Relaxed structures from a DFT study of interstitial O near the interface of SiO2 on Si3N4

They can include metastable forms and reference structures, such as a clean host or a free molecule. Learned potentials proposed many of the starting structures, and made any amorphous part.

A periodic cell (H11N81O76Si97), relaxed in r2SCAN:
265
Lattice="11.3 0 0 0 11.3 0 0.0291 0.0511 25.4063" pbc="T T T"
O 6.293 10.123 0.112
Si 6.862 8.601 0.216
N 1.79 6.444 0.315
Si 3.205 9.716 0.271
O 10.5 10.574 0.323
O 8.98 5.89 0.373
N 10.718 7.852 0.424
Si 9.635 2.232 0.657
O 4.97 5.922 0.806
N 4.178 8.354 0.793
N 1.669 9.253 0.848
O 11.09 2.923 0.898
Si 1.162 1.995 1.033
Si 6.102 4.8 1.087
N 3.77 11.134 1.062
N 8.308 3.083 1.262
Si 3.472 3.816 1.319
Si 5.504 10.902 1.252
Si 10.008 6.606 1.393
N 6.262 1.03 1.595
O 2.55 2.53 1.679
N 5.081 3.507 1.731
N 9.264 0.859 1.825
N 6.624 7.955 1.815
Si 1.531 6.124 1.939
Si 10.621 11.116 1.877
Si 7.774 1.582 2.049
N 11.206 5.502 1.984
N 0.675 0.877 2.208
N 2.718 4.958 2.329
Si 5.024 8.407 2.348
N 7.105 5.273 2.431
Si 1.308 9.185 2.548
Si 5.521 2.146 2.711
Si 8.039 3.88 2.763
N 5.203 10.047 2.777
Si 7.4 6.92 2.93
N 9.153 7.099 2.896
H 10.276 9.039 2.918
N 10.986 9.761 2.851
Si 3.756 11.013 2.862
N 1.489 7.538 3.049
N 7.084 2.536 3.389
Si 10.983 4.624 3.436
H 3.648 6.859 3.455
N 2.383 10.178 3.493
N 4.31 1.259 3.624
N 0.876 3.435 3.74
N 9.485 3.864 3.709
N 4.415 7.477 3.676
Si 0.71 1.702 3.811
Si 2.385 4.248 3.845
H 9.703 1.794 4.017
N 10.467 1.292 4.436
Si 9.68 6.742 4.533
N 11.177 6.009 4.628
N 6.846 7.346 4.579
N 2.426 5.677 4.726
Si 1.36 6.933 4.702
N 1.96 1.148 4.888
N 3.431 3.53 4.996
Si 3.528 1.865 5.096
Si 5.252 7.195 5.144
Si 1.898 10.721 5.076
H 7.405 2.459 5.183
N 8.492 5.563 5.168
Si 9.043 3.991 5.419
N 0.337 10.415 5.666
Si 10.293 0.322 5.77
N 9.284 7.806 5.846
N 8.057 2.71 5.938
Si 7.812 6.861 5.936
Si 3.307 4.999 5.96
N 4.873 5.67 6.019
N 1.867 7.726 6.189
N 3.091 10.167 6.218
H 10.925 4.931 6.285
N 8.932 10.701 6.274
H 5.561 10.675 6.445
N 5.08 8.272 6.538
N 10.235 4.25 6.588
N 4.188 1.55 6.677
Si 3.367 8.551 6.771
Si 9.323 9.109 6.903
Si 4.287 11.152 6.978
N 10.761 0.885 7.288
N 2.272 5.215 7.369
Si 5.8 5.287 7.436
N 7.019 6.566 7.401
Si 0.384 10.671 7.368
Si 7.472 2.507 7.536
N 6.069 3.563 7.641
Si 1.823 6.847 7.737
N 7.722 9.178 7.75
Si 7.997 10.919 7.752
N 6.814 0.892 7.918
Si 6.357 8.15 7.852
N 10.784 9.334 7.971
N 1.651 0.239 8.144
Si 4.676 2.573 8.083
Si 10.261 3.827 8.217
N 0.59 3.19 8.26
N 3.173 7.748 8.315
Si 0.538 1.516 8.411
N 8.938 2.754 8.469
Si 1.961 4.107 8.63
N 4.222 10.875 8.704
N 4.896 5.576 8.838
N 3.269 3.129 8.87
N 0.596 7.028 8.951
Si 5.67 0.401 9.243
N 8.906 11.213 9.185
Si 0.272 8.683 9.346
Si 4.307 7.057 9.44
N 5.653 8.158 9.448
N 10.218 4.921 9.529
Si 2.604 11.028 9.457
Si 9.409 1.527 9.587
H 5.237 5.005 9.605
N 5.101 1.896 9.705
N 1.716 9.611 9.921
N 11.095 1.318 9.965
H 9.328 4.989 10.003
N 1.683 4.869 10.15
Si 0.236 5.801 10.183
N 6.499 10.67 10.268
Si 3.573 2.35 10.424
N 2.409 1.063 10.658
Si 8.063 11.242 10.681
Si 5.941 9.146 10.826
N 8.376 1.657 10.928
N 10.918 8.785 10.93
N 3.843 6.539 11.015
H 8.81 7.14 10.981
Si 2.9 5.08 11.342
Si 0.631 0.982 11.447
Si 1.179 9.339 11.552
N 3.639 3.539 11.699
N 11.157 6.338 11.797
Si 9.958 7.621 11.762
O 7.155 8.822 11.893
N 4.568 9.145 11.873
N 8.746 10.887 12.239
Si 3.756 7.682 12.308
N 0.938 10.813 12.332
N 2.05 8.107 12.419
Si 9.023 1.331 12.472
N 10.685 1.836 12.503
O 2.202 5.515 12.75
Si 1.127 6.714 12.922
O 5.562 4.773 12.962
Si 7.509 10.017 12.997
N 6.132 11.125 12.994
Si 4.687 10.24 13.248
Si 4.44 3.601 13.282
N 9.582 8.202 13.317
O 3.29 10.992 13.273
O 7.949 1.807 13.619
H 10.231 8.932 13.605
O 5.274 2.274 13.655
O 1.461 1.364 13.806
N 4.588 7.093 13.769
Si 6.454 1.223 13.944
Si 5.946 6.013 13.934
O 7.389 6.813 13.886
Si 0.134 2.275 13.962
Si 1.843 11.073 14.042
O 0.784 3.724 14.266
O 3.427 3.914 14.536
O 0.711 7.038 14.456
Si 8.389 7.963 14.521
N 7.612 9.5 14.635
O 1.061 9.673 14.581
N 4.925 9.592 14.845
O 10.358 1.929 15.099
Si 4.412 8.017 15.229
Si 2.021 3.679 15.38
O 6.12 5.245 15.354
Si 1.314 8.268 15.373
O 6.414 0.582 15.452
O 2.444 0.068 15.616
O 2.876 7.984 15.645
Si 6.338 10.241 15.611
O 9.072 7.742 15.961
O 2.018 2.303 16.189
O 5.368 7.415 16.411
O 1.523 4.813 16.482
Si 10.418 1.842 16.714
Si 6.167 6.032 16.762
O 0.674 8.268 16.849
O 10.26 5.666 16.878
Si 1.806 0.703 17.024
O 0.16 0.688 17.082
O 8.899 1.538 17.152
O 6.269 9.932 17.201
Si 9.174 6.783 17.266
O 10.858 3.23 17.389
Si 0.163 4.716 17.403
O 7.642 6.245 17.392
O 2.015 10.419 17.739
O 5.399 5.087 17.778
Si 1.159 9.148 18.156
O 4.802 2.701 18.328
O 2.385 1.474 18.378
Si 8.069 1.774 18.503
O 7.355 3.24 18.519
Si 5.927 10.738 18.578
O 4.473 0.094 18.673
O 6.949 0.658 18.663
Si 5.858 3.854 18.709
O 9.597 7.456 18.689
O 11.053 9.628 18.812
O 0.414 5.12 18.942
Si 3.854 1.557 18.973
O 1.969 8.154 19.189
Si 9.943 8.77 19.586
O 9.083 1.507 19.732
O 8.551 9.542 19.806
O 6.049 9.801 19.903
O 5.793 4.534 20.177
O 3.832 6.463 20.204
O 3.809 2.004 20.534
Si 0.662 4.899 20.514
Si 2.477 7.333 20.489
O 1.741 3.698 20.653
Si 7.351 9.801 20.863
O 1.323 6.302 21.027
Si 4.837 5.5 21.057
O 10.556 8.646 21.102
Si 8.953 0.945 21.241
O 10.593 4.482 21.335
Si 3.061 3.132 21.399
O 7.645 11.285 21.501
O 10.222 11.308 21.601
O 2.869 8.373 21.693
O 3.946 4.414 21.879
O 5.766 6.422 22
O 7.223 8.652 22.005
O 8.92 2.334 22.087
Si 10.823 9.904 22.12
O 1.108 10.208 22.33
Si 10 3.48 22.494
O 2.615 2.368 22.735
Si 6.783 7.333 22.857
Si 2.18 9.152 22.918
O 11.248 2.615 23.034
O 8.08 6.439 23.275
O 10.124 9.444 23.503
Si 1.403 2.87 23.642
O 9.304 4.262 23.744
O 1.455 4.552 23.724
O 1.262 8.106 23.766
O 3.671 6.504 23.983
O 3.21 9.784 24.026
Si 8.312 5.329 24.443
N 6.101 7.745 24.383
Si 2.529 5.46 24.547
H 9.524 1.759 24.711
O 1.54 1.836 24.892
O 6.891 4.754 25.03
Si 4.684 7.142 25.116
Si 9.955 9.255 25.083
O 3.359 4.212 25.176
Si 1.069 7.966 25.354
O 8.439 8.866 25.363

A periodic cell (H11N81O76Si97, charge +2), relaxed in HSE06:
265
Lattice="11.3 0 0 0 11.3 0 0.0291 0.0511 25.4063" pbc="T T T"
O 6.323 10.137 0.125
Si 6.891 8.619 0.237
N 1.822 6.477 0.334
Si 3.245 9.731 0.296
O 8.988 5.936 0.387
N 10.753 7.872 0.447
O 10.509 10.589 0.363
Si 9.669 2.251 0.709
O 4.999 5.919 0.809
N 4.211 8.368 0.807
N 1.701 9.277 0.866
O 11.113 2.955 0.966
Si 1.18 2.028 1.08
Si 6.134 4.799 1.093
N 3.805 11.148 1.078
N 8.325 3.091 1.283
Si 3.502 3.837 1.323
Si 5.538 10.91 1.269
Si 10.033 6.623 1.404
N 6.297 1.035 1.613
O 2.579 2.554 1.7
N 5.106 3.513 1.732
N 6.647 7.964 1.822
N 9.302 0.886 1.877
Si 1.548 6.141 1.948
Si 10.646 11.132 1.911
N 11.229 5.515 1.985
Si 7.801 1.595 2.073
N 0.701 0.89 2.239
N 2.744 4.982 2.33
N 7.129 5.28 2.434
Si 5.054 8.421 2.354
Si 1.333 9.198 2.56
Si 5.547 2.155 2.71
Si 8.059 3.892 2.784
N 5.23 10.056 2.791
Si 7.421 6.922 2.927
N 9.174 7.109 2.892
H 10.31 9.056 2.947
N 11.019 9.779 2.888
Si 3.786 11.021 2.864
N 1.496 7.547 3.061
N 7.101 2.547 3.407
Si 11.008 4.616 3.423
H 3.67 6.849 3.417
N 2.412 10.188 3.505
N 4.337 1.262 3.62
N 0.905 3.435 3.733
N 9.522 3.848 3.709
N 4.412 7.488 3.659
Si 0.736 1.713 3.828
Si 2.405 4.246 3.827
H 9.737 1.785 4.079
N 10.517 1.318 4.51
Si 9.686 6.708 4.509
N 11.184 5.984 4.627
N 6.848 7.36 4.56
N 2.419 5.659 4.733
Si 1.353 6.912 4.688
N 1.991 1.159 4.894
N 3.466 3.534 4.971
Si 3.551 1.875 5.062
H 7.493 2.442 5.125
N 8.49 5.54 5.124
Si 5.257 7.208 5.11
Si 1.92 10.739 5.07
Si 9.089 4.002 5.417
N 0.393 10.466 5.738
Si 10.358 0.342 5.834
N 9.292 7.784 5.813
N 8.121 2.689 5.908
Si 3.318 4.979 5.943
Si 7.818 6.838 5.885
N 4.856 5.696 6.003
N 1.856 7.681 6.188
H 5.568 10.722 6.153
H 10.936 4.92 6.335
N 3.048 10.154 6.256
N 8.99 10.708 6.272
N 5.072 8.3 6.491
N 10.249 4.232 6.622
N 4.19 1.542 6.653
Si 3.354 8.518 6.737
Si 9.345 9.095 6.837
Si 4.344 11.126 6.839
N 10.79 0.843 7.411
N 2.308 5.119 7.399
Si 5.815 5.273 7.362
N 7.019 6.556 7.352
Si 0.46 10.673 7.442
Si 7.466 2.488 7.455
N 6.065 3.551 7.519
Si 1.836 6.766 7.704
Si 6.356 8.146 7.741
N 7.734 9.168 7.696
Si 8.034 10.889 7.709
N 6.846 0.847 7.797
N 10.795 9.306 7.912
Si 4.682 2.573 8.012
Si 10.245 3.796 8.23
N 3.169 7.689 8.267
N 1.677 0.275 8.376
N 0.561 3.143 8.397
N 8.882 2.745 8.494
N 4.329 10.809 8.55
Si 0.515 1.493 8.55
Si 1.967 4.021 8.672
N 4.925 5.489 8.805
N 0.591 6.947 8.924
N 3.252 2.975 8.951
Si 5.719 0.406 9.09
Si 0.222 8.587 9.234
N 8.853 11.193 9.221
Si 4.319 6.988 9.307
N 5.647 8.096 9.334
Si 2.807 10.864 9.455
Si 9.273 1.527 9.608
N 5.303 1.951 9.576
N 10.183 4.876 9.563
H 5.37 4.997 9.571
H 9.266 5.082 9.929
N 1.677 9.54 9.853
N 10.972 1.338 10.124
N 1.665 4.835 10.172
Si 0.206 5.753 10.176
N 6.413 10.653 10.213
Si 3.845 2.28 10.436
Si 5.747 9.153 10.629
Si 7.953 11.169 10.664
N 10.752 8.75 10.791
N 3.324 0.618 10.888
N 3.778 6.588 10.901
N 8.268 1.575 10.988
H 8.683 7.087 11.065
Si 2.906 5.093 11.288
Si 0.967 9.317 11.367
N 4.18 9.374 11.398
Si 11.152 0.75 11.641
N 3.697 3.561 11.688
Si 9.884 7.594 11.745
N 11.088 6.307 11.811
Si 3.449 7.917 11.908
O 6.649 8.732 11.947
Si 4.063 10.943 12.187
N 1.806 8.137 12.277
N 0.725 10.763 12.264
N 8.317 10.783 12.321
Si 8.595 1.207 12.598
O 2.247 5.568 12.718
N 10.277 1.548 12.839
Si 1.072 6.685 12.895
N 5.636 11.134 12.928
Si 6.953 9.97 12.982
O 5.429 4.839 13.223
Si 4.281 3.646 13.344
N 9.532 8.286 13.298
H 9.973 9.194 13.39
N 4.104 7.776 13.536
O 3.055 11.033 13.466
O 7.547 1.735 13.697
O 4.977 2.259 13.712
O 7.507 6.759 13.812
Si 1.514 10.735 13.825
Si 6.054 1.127 13.983
Si 6.171 5.93 14.126
O 0.901 3.028 14.229
Si 11.116 1.84 14.293
N 4.894 7.238 14.302
O 0.834 6.895 14.495
Si 8.327 8.045 14.498
O 0.673 0.511 14.646
O 3.282 3.885 14.623
N 7.219 9.416 14.617
O 1.419 9.397 14.666
O 9.992 2.106 15.372
Si 1.986 3.299 15.439
O 6.096 0.498 15.469
Si 1.439 8.026 15.505
O 6.378 5.34 15.577
O 4.707 9.559 15.672
Si 6.198 10.222 15.845
Si 4.457 8.004 15.9
O 2.932 7.592 16.011
O 8.914 7.817 15.98
O 2.281 1.878 16.199
O 1.279 4.332 16.487
O 10.395 5.877 16.849
O 5.513 7.397 16.932
O 0.691 8.307 16.892
Si 10.085 1.978 16.979
Si 6.355 6.005 17.059
Si 9.255 6.919 17.313
Si 1.642 0.921 17.402
O 0.04 1.068 17.384
O 8.65 1.403 17.373
O 6.446 10.115 17.436
O 1.911 10.598 17.442
Si 11.302 4.686 17.467
O 10.305 3.431 17.599
O 7.824 6.217 17.643
O 5.468 4.994 17.86
Si 1.176 9.291 18.122
O 4.761 2.675 18.421
O 2.304 1.563 18.718
O 9.711 7.666 18.666
O 4.377 0.074 18.829
Si 7.963 1.772 18.783
O 7.333 3.259 18.751
O 11.108 9.819 18.797
Si 5.887 10.791 18.825
Si 5.818 3.81 18.882
O 0.447 5.085 18.939
O 6.759 0.794 19.087
Si 3.849 1.578 19.182
O 2.079 8.395 19.153
Si 10.002 8.959 19.616
O 9.1 1.487 19.868
O 8.579 9.659 19.867
O 6.058 9.816 20.097
O 3.828 6.557 20.2
O 5.704 4.562 20.288
Si 0.695 4.968 20.535
Si 2.494 7.468 20.461
O 3.899 2.108 20.698
O 1.807 3.805 20.704
O 1.301 6.441 20.899
Si 7.414 9.846 20.998
Si 4.799 5.613 21.126
O 10.657 8.803 21.091
Si 8.991 0.993 21.41
O 10.637 4.552 21.36
Si 3.091 3.246 21.518
O 10.286 0.101 21.735
O 2.872 8.463 21.687
O 7.707 11.308 21.671
O 3.911 4.566 21.989
O 5.771 6.55 21.983
O 7.346 8.666 22.085
O 8.937 2.423 22.161
Si 10.895 9.988 22.206
O 1.171 10.293 22.406
Si 10.048 3.554 22.539
O 2.641 2.444 22.815
Si 6.823 7.356 22.899
O 11.29 2.665 23.03
Si 2.226 9.205 22.962
O 8.082 6.408 23.27
O 10.179 9.453 23.539
Si 1.411 2.928 23.707
O 9.385 4.322 23.797
O 1.457 4.607 23.761
O 1.307 8.145 23.782
O 3.698 6.535 24.007
O 3.269 9.809 24.053
N 6.135 7.756 24.41
Si 8.337 5.345 24.473
Si 2.557 5.495 24.574
H 9.592 1.779 24.758
O 1.525 1.875 24.933
O 6.924 4.748 25.04
Si 4.718 7.155 25.142
Si 9.981 9.269 25.12
O 3.367 4.227 25.182
Si 1.102 7.995 25.373
O 8.465 8.877 25.366

A periodic cell (H11N81O76Si97, charge +1, net moment 1 μB), relaxed in HSE06:
265
Lattice="11.3 0 0 0 11.3 0 0.0291 0.0511 25.4063" pbc="T T T"
O 6.322 10.139 0.125
Si 6.89 8.62 0.235
N 1.819 6.478 0.336
Si 3.244 9.73 0.295
O 8.989 5.937 0.382
N 10.751 7.874 0.447
O 10.507 10.591 0.361
Si 9.665 2.253 0.709
O 5.002 5.92 0.806
N 4.21 8.369 0.805
N 1.7 9.278 0.865
O 11.11 2.957 0.961
Si 1.177 2.03 1.077
Si 6.136 4.8 1.094
N 3.805 11.148 1.076
N 8.325 3.095 1.289
Si 3.501 3.84 1.324
Si 5.537 10.912 1.269
Si 10.03 6.626 1.406
N 6.297 1.037 1.613
O 2.578 2.555 1.695
N 5.106 3.515 1.73
N 6.646 7.965 1.82
N 9.298 0.887 1.873
Si 10.645 11.136 1.911
N 11.225 5.516 1.987
Si 1.544 6.143 1.951
Si 7.8 1.599 2.078
N 0.698 0.894 2.236
N 2.741 4.983 2.329
N 7.128 5.282 2.434
Si 5.052 8.422 2.355
Si 1.332 9.2 2.562
Si 5.545 2.157 2.711
Si 8.058 3.895 2.792
N 5.228 10.058 2.789
Si 7.417 6.926 2.931
N 9.17 7.114 2.89
H 10.309 9.059 2.948
N 11.018 9.782 2.885
Si 3.783 11.024 2.865
N 1.492 7.55 3.062
N 7.098 2.55 3.408
Si 11.004 4.623 3.432
H 3.663 6.856 3.417
N 2.41 10.192 3.503
N 4.335 1.266 3.617
N 0.901 3.439 3.73
N 9.519 3.853 3.718
N 4.41 7.489 3.656
Si 0.733 1.716 3.829
Si 2.402 4.25 3.828
H 9.74 1.815 4.103
N 10.515 1.317 4.508
Si 9.681 6.717 4.512
N 11.179 5.992 4.626
N 6.841 7.366 4.557
N 2.415 5.664 4.729
Si 1.351 6.918 4.694
N 1.992 1.163 4.887
N 3.463 3.54 4.967
Si 3.551 1.881 5.064
H 7.49 2.453 5.139
N 8.483 5.551 5.119
Si 5.25 7.213 5.115
Si 1.918 10.742 5.075
Si 9.085 4.017 5.432
N 0.392 10.473 5.739
Si 10.357 0.348 5.841
N 9.284 7.795 5.808
N 8.12 2.703 5.917
Si 3.311 4.986 5.946
Si 7.81 6.849 5.886
N 4.851 5.701 6.002
H 5.561 10.732 6.145
N 1.851 7.686 6.188
N 3.048 10.158 6.252
N 8.985 10.718 6.27
H 10.923 4.945 6.361
N 5.066 8.308 6.486
N 4.189 1.55 6.647
N 10.237 4.254 6.639
Si 3.35 8.523 6.746
Si 9.338 9.106 6.838
Si 4.341 11.133 6.84
N 7.011 6.564 7.349
N 10.792 0.85 7.413
N 2.299 5.123 7.392
Si 5.804 5.284 7.373
Si 0.46 10.678 7.45
Si 7.463 2.497 7.466
N 6.06 3.561 7.52
Si 1.829 6.771 7.712
Si 6.346 8.153 7.748
N 7.724 9.176 7.685
Si 8.026 10.899 7.71
N 6.84 0.857 7.791
N 10.786 9.31 7.903
Si 4.678 2.58 8.017
Si 10.243 3.802 8.248
N 3.164 7.69 8.268
N 1.681 0.283 8.374
N 0.56 3.148 8.396
N 8.88 2.749 8.502
N 4.325 10.816 8.543
Si 0.517 1.498 8.559
Si 1.967 4.03 8.677
N 4.912 5.502 8.81
N 3.25 2.981 8.948
N 0.577 6.95 8.915
Si 5.713 0.412 9.09
Si 0.209 8.592 9.233
N 8.848 11.197 9.216
Si 4.304 7 9.337
N 5.637 8.104 9.328
Si 2.807 10.86 9.468
Si 9.268 1.527 9.617
N 5.302 1.959 9.573
N 10.188 4.877 9.579
H 5.343 4.998 9.576
N 1.653 9.55 9.832
H 9.279 5.056 9.979
N 10.969 1.339 10.126
N 1.677 4.851 10.166
Si 0.213 5.762 10.189
N 6.41 10.652 10.195
Si 3.844 2.292 10.444
Si 5.718 9.164 10.628
Si 7.946 11.162 10.663
N 10.743 8.755 10.785
N 3.321 0.632 10.882
N 3.779 6.605 10.926
N 8.263 1.568 10.992
H 8.682 7.093 11.068
Si 2.914 5.11 11.3
N 4.144 9.395 11.347
Si 0.972 9.304 11.36
Si 11.149 0.737 11.642
N 3.713 3.573 11.685
N 11.09 6.316 11.813
Si 9.884 7.597 11.75
O 6.634 8.729 11.925
Si 3.492 7.922 12.01
Si 4.06 10.936 12.177
N 1.804 8.139 12.259
N 0.728 10.756 12.257
N 8.308 10.769 12.312
Si 8.587 1.188 12.603
O 2.211 5.534 12.713
N 10.271 1.533 12.838
Si 1.087 6.697 12.899
N 5.636 11.121 12.914
Si 6.942 9.946 12.98
O 5.495 4.792 13.242
Si 4.317 3.651 13.346
N 9.541 8.286 13.302
H 9.99 9.187 13.412
O 3.053 11.047 13.455
N 4.053 7.75 13.579
O 7.542 1.71 13.705
O 4.963 2.232 13.701
O 7.546 6.728 13.782
Si 1.521 10.724 13.82
Si 6.042 1.105 13.982
Si 6.164 5.954 14.148
O 0.906 3.017 14.217
Si 11.121 1.83 14.286
N 4.926 7.147 14.361
O 0.848 6.898 14.499
Si 8.318 8.015 14.483
O 0.674 0.501 14.64
O 3.294 3.876 14.615
N 7.23 9.407 14.608
O 1.433 9.397 14.671
O 10 2.104 15.368
Si 1.995 3.298 15.42
O 6.078 0.468 15.464
Si 1.475 8.022 15.507
O 6.492 5.341 15.585
O 4.706 9.52 15.682
Si 4.471 7.935 15.827
Si 6.181 10.183 15.831
O 8.9 7.801 15.978
O 2.929 7.601 16.087
O 2.286 1.878 16.191
O 1.275 4.322 16.473
O 10.39 5.874 16.854
O 5.512 7.389 16.943
O 0.676 8.32 16.876
Si 10.093 1.976 16.973
Si 6.371 6.018 17.047
Si 9.246 6.917 17.312
Si 1.651 0.921 17.39
O 0.049 1.071 17.385
O 8.661 1.395 17.372
O 6.463 10.11 17.427
O 1.918 10.602 17.441
Si 11.303 4.683 17.451
O 10.307 3.427 17.6
O 7.824 6.231 17.697
O 5.488 4.977 17.834
Si 1.178 9.29 18.101
O 4.777 2.668 18.425
O 2.315 1.564 18.709
O 9.73 7.669 18.662
O 4.387 0.068 18.829
Si 7.97 1.761 18.778
O 7.346 3.248 18.763
O 11.12 9.829 18.799
Si 5.897 10.779 18.804
Si 5.833 3.812 18.864
O 0.457 5.075 18.928
O 6.77 0.779 19.09
Si 3.859 1.571 19.174
O 2.068 8.396 19.153
Si 10.014 8.96 19.605
O 9.107 1.479 19.869
O 8.592 9.661 19.87
O 6.064 9.809 20.088
O 3.826 6.558 20.196
O 5.709 4.566 20.274
Si 2.49 7.468 20.447
Si 0.696 4.964 20.521
O 3.897 2.099 20.695
O 1.803 3.799 20.708
O 1.301 6.435 20.894
Si 7.417 9.844 20.987
Si 4.802 5.612 21.11
O 10.662 8.804 21.089
Si 8.991 0.988 21.406
O 10.637 4.549 21.352
Si 3.095 3.242 21.509
O 10.288 0.103 21.746
O 2.867 8.457 21.684
O 7.71 11.302 21.674
O 3.916 4.563 21.978
O 5.767 6.546 21.982
O 7.346 8.666 22.081
O 8.937 2.42 22.161
Si 10.896 9.985 22.203
O 1.171 10.292 22.412
Si 10.047 3.554 22.529
O 2.646 2.45 22.816
Si 6.82 7.357 22.891
O 11.29 2.669 23.028
Si 2.225 9.199 22.958
O 8.079 6.41 23.268
O 10.181 9.449 23.538
Si 1.412 2.931 23.702
O 9.384 4.324 23.789
O 1.456 4.61 23.764
O 1.307 8.142 23.784
O 3.697 6.537 24.009
O 3.269 9.804 24.052
N 6.135 7.758 24.406
Si 8.337 5.346 24.469
Si 2.555 5.498 24.575
H 9.583 1.787 24.757
O 1.524 1.879 24.929
O 6.927 4.747 25.04
Si 4.719 7.157 25.14
Si 9.981 9.271 25.119
O 3.368 4.231 25.182
Si 1.1 7.996 25.373
O 8.464 8.881 25.365
